Relaxed structures from a DFT study of SiI adsorbed on Si-terminated IrSi(011) (axes b < a < c)

They can include metastable forms and reference structures, such as a clean host or a free molecule. Learned potentials proposed many of the starting structures, and made any amorphous part.

A slab (IIr48Si49), relaxed in rev-vdW-DF2 with the first 48 atoms held:
98
Lattice="13.176 0 0 -5.5698 11.9409 0 0 0 25" pbc="T T F"
Si 6.923 2.416 6
Si -0.296 2.818 6
Si 2.237 5.401 6
Si 8.194 5.803 6
Si -2.449 8.386 6
Si 3.507 8.788 6
Si 6.04 11.371 6
Si -1.179 11.774 6
Ir 0.398 0.6 6.788
Ir 4.62 2.107 6.788
Ir 8.888 3.585 6.788
Ir -0.066 5.092 6.788
Ir 4.201 6.571 6.788
Ir 8.423 8.078 6.788
Ir -0.485 9.556 6.788
Ir 3.737 11.063 6.788
Ir 6.696 0.194 7.05
Ir 10.963 1.672 7.05
Ir 2.009 3.179 7.05
Ir 6.277 4.657 7.05
Ir -2.677 6.164 7.05
Ir 1.59 7.643 7.05
Ir 5.812 9.15 7.05
Ir -3.096 10.628 7.05
Si 2.703 0.961 7.837
Si 8.66 1.364 7.837
Si 11.193 3.947 7.837
Si 3.973 4.349 7.837
Si 6.506 6.932 7.837
Si -0.713 7.334 7.837
Si 1.82 9.917 7.837
Si 7.777 10.319 7.837
Si 12.434 0.724 8.916
Si 5.215 1.126 8.916
Si 7.747 3.709 8.916
Si 0.528 4.111 8.916
Si 3.061 6.694 8.916
Si 9.018 7.096 8.916
Si -1.625 9.68 8.916
Si 4.331 10.082 8.916
Ir 10.131 0.415 9.704
Ir 1.222 1.894 9.704
Ir 5.444 3.401 9.704
Ir 9.712 4.879 9.704
Ir 0.758 6.386 9.704
Ir 5.025 7.864 9.704
Ir -3.929 9.371 9.704
Ir 0.339 10.849 9.704
Ir 3.326 0.03 9.95
Ir 7.536 1.491 9.948
Ir -1.377 2.978 9.921
Ir 2.855 4.497 9.925
Ir 7.116 5.973 9.945
Ir -1.844 7.48 9.92
Ir 2.428 8.952 9.915
Ir 6.647 10.467 9.921
Si -1.169 5.261 10.747
Si 0.138 8.632 10.749
Si 2.653 11.214 10.745
Si 3.515 2.287 10.79
Si 9.499 2.659 10.784
Si 4.828 5.653 10.773
Si 7.313 8.259 10.761
Si -4.542 11.614 10.761
Si 6.201 2.553 11.739
Si 0.132 2.168 11.884
Si 8.608 5.13 11.916
Si 1.48 5.502 11.887
Si 3.947 8.161 11.882
Si -3.213 8.512 11.883
Si -0.726 11.142 11.889
Si 5.291 11.491 11.872
Ir 10.975 1.92 12.601
Ir 2.203 3.281 12.624
Ir -2.515 6.274 12.591
Ir 1.635 7.851 12.598
Ir 5.986 9.292 12.628
Ir -3.033 10.866 12.627
Ir 6.322 4.845 12.675
Ir 6.829 0.321 12.778
Ir -0.467 4.354 12.809
Ir 3.713 5.923 12.831
Ir 8.026 7.357 12.814
Ir -0.982 8.875 12.81
Ir 3.323 10.347 12.834
Ir 7.514 11.877 12.824
Ir 4.3 1.411 12.961
Ir 8.35 2.871 13.045
Si -0.252 6.64 13.402
Si 5.694 7.081 13.438
Si 8.251 9.639 13.423
Si 9.201 0.643 13.454
Si 1.893 1.09 13.456
Si 4.397 3.734 13.474
Si 10.374 4.089 13.475
Si 0.995 10.007 13.467
Si 6.345 2.134 14.279
I 6.173 2.072 16.75

A slab (IIr48Si49), relaxed in rev-vdW-DF2 with the first 48 atoms held:
98
Lattice="13.176 0 0 -5.5698 11.9409 0 0 0 25" pbc="T T F"
Si 6.923 2.416 6
Si -0.296 2.818 6
Si 2.237 5.401 6
Si 8.194 5.803 6
Si -2.449 8.386 6
Si 3.507 8.788 6
Si 6.04 11.371 6
Si -1.179 11.774 6
Ir 0.398 0.6 6.788
Ir 4.62 2.107 6.788
Ir 8.888 3.585 6.788
Ir -0.066 5.092 6.788
Ir 4.201 6.571 6.788
Ir 8.423 8.078 6.788
Ir -0.485 9.556 6.788
Ir 3.737 11.063 6.788
Ir 6.696 0.194 7.05
Ir 10.963 1.672 7.05
Ir 2.009 3.179 7.05
Ir 6.277 4.657 7.05
Ir -2.677 6.164 7.05
Ir 1.59 7.643 7.05
Ir 5.812 9.15 7.05
Ir -3.096 10.628 7.05
Si 2.703 0.961 7.837
Si 8.66 1.364 7.837
Si 11.193 3.947 7.837
Si 3.973 4.349 7.837
Si 6.506 6.932 7.837
Si -0.713 7.334 7.837
Si 1.82 9.917 7.837
Si 7.777 10.319 7.837
Si 12.434 0.724 8.916
Si 5.215 1.126 8.916
Si 7.747 3.709 8.916
Si 0.528 4.111 8.916
Si 3.061 6.694 8.916
Si 9.018 7.096 8.916
Si -1.625 9.68 8.916
Si 4.331 10.082 8.916
Ir 10.131 0.415 9.704
Ir 1.222 1.894 9.704
Ir 5.444 3.401 9.704
Ir 9.712 4.879 9.704
Ir 0.758 6.386 9.704
Ir 5.025 7.864 9.704
Ir -3.929 9.371 9.704
Ir 0.339 10.849 9.704
Ir 7.528 1.51 9.921
Ir -1.381 2.961 9.903
Ir 2.841 4.496 9.913
Ir 7.105 5.967 9.922
Ir -1.849 7.479 9.882
Ir 2.427 8.945 9.914
Ir 6.643 10.454 9.913
Ir -2.26 11.932 9.916
Si 3.509 2.278 10.735
Si 9.517 2.645 10.749
Si -1.139 5.24 10.686
Si 0.142 8.61 10.729
Si 2.63 11.23 10.741
Si -4.559 11.606 10.745
Si 4.812 5.636 10.759
Si 7.329 8.224 10.781
Si 8.544 5.093 11.835
Si -3.28 8.488 11.847
Si 0.083 2.137 11.887
Si 6.119 2.495 11.88
Si 1.403 5.494 11.913
Si 3.9 8.103 11.889
Si -0.777 11.106 11.881
Si 5.256 11.443 11.887
Ir -2.589 6.262 12.389
Ir 6.842 0.274 12.595
Ir 10.957 1.843 12.608
Ir 2.135 3.282 12.566
Ir 6.274 4.834 12.617
Ir 1.574 7.806 12.605
Ir 6 9.213 12.584
Ir -3.085 10.804 12.594
Ir -1.035 8.834 12.741
Ir 4.178 1.351 12.798
Ir 8.349 2.88 12.776
Ir -0.559 4.331 12.772
Ir 3.667 5.867 12.82
Ir 3.313 10.288 12.789
Ir 7.487 11.831 12.812
Ir 8.03 7.296 13.05
Si 9.092 0.631 13.418
Si 1.851 1.067 13.408
Si 4.388 3.627 13.427
Si 5.654 7.02 13.448
Si 0.956 9.987 13.405
Si -0.368 6.608 13.519
Si 8.223 9.623 13.471
Si 10.332 4.021 13.577
Si 9.486 6.053 14.574
I -1.306 6.969 15.993

A slab (IIr48Si49), relaxed in rev-vdW-DF2 with the first 48 atoms held:
98
Lattice="13.176 0 0 -5.5698 11.9409 0 0 0 25" pbc="T T F"
Si 6.923 2.416 6
Si -0.296 2.818 6
Si 2.237 5.401 6
Si 8.194 5.803 6
Si -2.449 8.386 6
Si 3.507 8.788 6
Si 6.04 11.371 6
Si -1.179 11.774 6
Ir 0.398 0.6 6.788
Ir 4.62 2.107 6.788
Ir 8.888 3.585 6.788
Ir -0.066 5.092 6.788
Ir 4.201 6.571 6.788
Ir 8.423 8.078 6.788
Ir -0.485 9.556 6.788
Ir 3.737 11.063 6.788
Ir 6.696 0.194 7.05
Ir 10.963 1.672 7.05
Ir 2.009 3.179 7.05
Ir 6.277 4.657 7.05
Ir -2.677 6.164 7.05
Ir 1.59 7.643 7.05
Ir 5.812 9.15 7.05
Ir -3.096 10.628 7.05
Si 2.703 0.961 7.837
Si 8.66 1.364 7.837
Si 11.193 3.947 7.837
Si 3.973 4.349 7.837
Si 6.506 6.932 7.837
Si -0.713 7.334 7.837
Si 1.82 9.917 7.837
Si 7.777 10.319 7.837
Si 12.434 0.724 8.916
Si 5.215 1.126 8.916
Si 7.747 3.709 8.916
Si 0.528 4.111 8.916
Si 3.061 6.694 8.916
Si 9.018 7.096 8.916
Si -1.625 9.68 8.916
Si 4.331 10.082 8.916
Ir 10.131 0.415 9.704
Ir 1.222 1.894 9.704
Ir 5.444 3.401 9.704
Ir 9.712 4.879 9.704
Ir 0.758 6.386 9.704
Ir 5.025 7.864 9.704
Ir -3.929 9.371 9.704
Ir 0.339 10.849 9.704
Ir 7.519 1.497 9.9
Ir 2.84 4.49 9.911
Ir 7.118 5.969 9.916
Ir -1.852 7.475 9.915
Ir 2.424 8.937 9.903
Ir 6.65 10.47 9.923
Ir -2.26 11.937 9.913
Ir -1.383 2.974 9.954
Si 3.522 2.275 10.746
Si 9.492 2.648 10.726
Si -1.18 5.272 10.746
Si 4.824 5.639 10.741
Si 0.134 8.623 10.749
Si 2.639 11.227 10.726
Si -4.561 11.615 10.749
Si 7.311 8.251 10.754
Si 0.124 2.153 11.87
Si 6.173 2.511 11.877
Si 8.625 5.139 11.879
Si 1.464 5.501 11.885
Si 3.931 8.125 11.88
Si -3.228 8.483 11.883
Si -0.779 11.108 11.883
Si 5.266 11.504 11.888
Ir 6.864 0.29 12.554
Ir 2.179 3.285 12.592
Ir 6.325 4.842 12.582
Ir -2.515 6.282 12.621
Ir 1.619 7.839 12.598
Ir 5.977 9.27 12.598
Ir -3.11 10.835 12.577
Ir 4.226 1.362 12.807
Ir 11.051 1.835 12.803
Ir 8.422 2.863 12.807
Ir -0.479 4.346 12.793
Ir 3.708 5.878 12.805
Ir 8.009 7.325 12.815
Ir -0.993 8.876 12.808
Ir 3.33 10.317 12.758
Ir 7.506 11.847 13.027
Si 1.925 1.09 13.422
Si 4.443 3.646 13.41
Si 10.346 4.089 13.433
Si -0.256 6.626 13.413
Si 5.679 7.042 13.413
Si 0.997 10.035 13.41
Si 8.227 9.586 13.453
Si 9.064 0.628 13.597
Si 12.01 1.1 14.794
I 9.346 0.212 16.12

A slab (IIr48Si49), relaxed in rev-vdW-DF2 with the first 48 atoms held:
98
Lattice="13.176 0 0 -5.5698 11.9409 0 0 0 25" pbc="T T F"
Si 6.923 2.416 6
Si -0.296 2.818 6
Si 2.237 5.401 6
Si 8.194 5.803 6
Si -2.449 8.386 6
Si 3.507 8.788 6
Si 6.04 11.371 6
Si -1.179 11.774 6
Ir 0.398 0.6 6.788
Ir 4.62 2.107 6.788
Ir 8.888 3.585 6.788
Ir -0.066 5.092 6.788
Ir 4.201 6.571 6.788
Ir 8.423 8.078 6.788
Ir -0.485 9.556 6.788
Ir 3.737 11.063 6.788
Ir 6.696 0.194 7.05
Ir 10.963 1.672 7.05
Ir 2.009 3.179 7.05
Ir 6.277 4.657 7.05
Ir -2.677 6.164 7.05
Ir 1.59 7.643 7.05
Ir 5.812 9.15 7.05
Ir -3.096 10.628 7.05
Si 2.703 0.961 7.837
Si 8.66 1.364 7.837
Si 11.193 3.947 7.837
Si 3.973 4.349 7.837
Si 6.506 6.932 7.837
Si -0.713 7.334 7.837
Si 1.82 9.917 7.837
Si 7.777 10.319 7.837
Si 12.434 0.724 8.916
Si 5.215 1.126 8.916
Si 7.747 3.709 8.916
Si 0.528 4.111 8.916
Si 3.061 6.694 8.916
Si 9.018 7.096 8.916
Si -1.625 9.68 8.916
Si 4.331 10.082 8.916
Ir 10.131 0.415 9.704
Ir 1.222 1.894 9.704
Ir 5.444 3.401 9.704
Ir 9.712 4.879 9.704
Ir 0.758 6.386 9.704
Ir 5.025 7.864 9.704
Ir -3.929 9.371 9.704
Ir 0.339 10.849 9.704
Ir 3.314 -0.001 9.919
Ir 7.523 1.503 9.917
Ir -1.371 2.981 9.914
Ir 2.858 4.514 9.944
Ir 7.112 5.973 9.913
Ir -1.847 7.475 9.911
Ir 6.646 10.461 9.939
Ir 2.419 8.954 9.96
Si 9.509 2.655 10.735
Si -1.166 5.263 10.749
Si 0.117 8.632 10.744
Si 3.512 2.284 10.763
Si 4.822 5.653 10.786
Si 7.3 8.257 10.776
Si 2.636 11.233 10.773
Si -4.539 11.607 10.754
Si 3.955 8.155 11.756
Si 0.14 2.171 11.883
Si 6.146 2.52 11.885
Si 8.611 5.149 11.87
Si 1.483 5.543 11.893
Si -3.204 8.51 11.883
Si -0.766 11.144 11.876
Si 5.265 11.433 11.908
Ir 6.897 0.312 12.607
Ir 10.993 1.855 12.576
Ir 2.194 3.329 12.626
Ir 6.283 4.876 12.565
Ir -2.506 6.285 12.588
Ir -3.053 10.83 12.628
Ir 5.96 9.231 12.707
Ir 4.221 1.384 12.831
Ir 8.388 2.909 12.792
Ir -0.468 4.35 12.809
Ir 8.028 7.33 12.794
Ir 1.648 7.82 12.756
Ir -0.959 8.871 12.826
Ir 7.517 11.868 12.803
Ir 3.733 5.994 12.934
Ir 3.321 10.29 12.956
Si 9.129 0.68 13.447
Si 1.88 1.093 13.421
Si 4.432 3.68 13.446
Si 10.372 4.062 13.393
Si 8.232 9.62 13.436
Si 0.939 10.095 13.434
Si -0.28 6.621 13.466
Si 5.839 6.986 13.756
Si 3.574 8.188 14.266
I 6.471 6.681 16.183
